Relaxed crystal structures

Mo2CoB4 (Immm), relaxed in r2SCAN:
{"group": "Immm", "cell": {"a": 3.059, "b": 3.133, "c": 13.506}, "sites": [["Co", "2a", 0, 0, 0], ["Mo", "4j", 0.5, 0, 0.1836], ["B", "4i", 0, 0, 0.4374], ["B", "4j", 0.5, 0, 0.3679]]}

W2CrB4 (Immm), relaxed in r2SCAN:
{"group": "Immm", "cell": {"a": 3.044, "b": 3.152, "c": 13.629}, "sites": [["Cr", "2a", 0, 0, 0], ["W", "4j", 0.5, 0, 0.1839], ["B", "4i", 0, 0, 0.4374], ["B", "4j", 0.5, 0, 0.367]]}

Mo3B4 (Immm), relaxed in r2SCAN:
{"group": "Immm", "cell": {"a": 3.068, "b": 3.15, "c": 13.911}, "sites": [["Mo", "2a", 0, 0, 0], ["Mo", "4j", 0.5, 0, 0.1832], ["B", "4i", 0, 0, 0.4352], ["B", "4j", 0.5, 0, 0.3646]]}

W2AlB4 (Immm), relaxed in PBE:
{"group": "Immm", "cell": {"a": 3.077, "b": 3.214, "c": 13.583}, "sites": [["Al", "2a", 0, 0, 0], ["W", "4j", 0.5, 0, 0.1849], ["B", "4i", 0, 0, 0.4368], ["B", "4j", 0.5, 0, 0.3658]]}

VRe2B4 (Immm), relaxed in PBE:
{"group": "Immm", "cell": {"a": 2.989, "b": 3.019, "c": 14.247}, "sites": [["V", "2a", 0, 0, 0], ["Re", "4j", 0.5, 0, 0.1787], ["B", "4i", 0, 0, 0.4393], ["B", "4j", 0.5, 0, 0.3725]]}

ScMo2B4 (Immm), relaxed in r2SCAN:
{"group": "Immm", "cell": {"a": 3.111, "b": 3.26, "c": 13.786}, "sites": [["Sc", "2a", 0, 0, 0], ["Mo", "4j", 0.5, 0, 0.1876], ["B", "4i", 0, 0, 0.4328], ["B", "4j", 0.5, 0, 0.3645]]}

V2MoB4 (Immm), relaxed in PBE:
{"group": "Immm", "cell": {"a": 3.018, "b": 3.102, "c": 13.36}, "sites": [["Mo", "2a", 0, 0, 0], ["V", "4j", 0.5, 0, 0.1873], ["B", "4i", 0, 0, 0.4314], ["B", "4j", 0.5, 0, 0.3595]]}

VMo2B4 (Immm), relaxed in r2SCAN:
{"group": "Immm", "cell": {"a": 3.044, "b": 3.094, "c": 13.734}, "sites": [["V", "2a", 0, 0, 0], ["Mo", "4j", 0.5, 0, 0.1847], ["B", "4i", 0, 0, 0.4375], ["B", "4j", 0.5, 0, 0.3699]]}
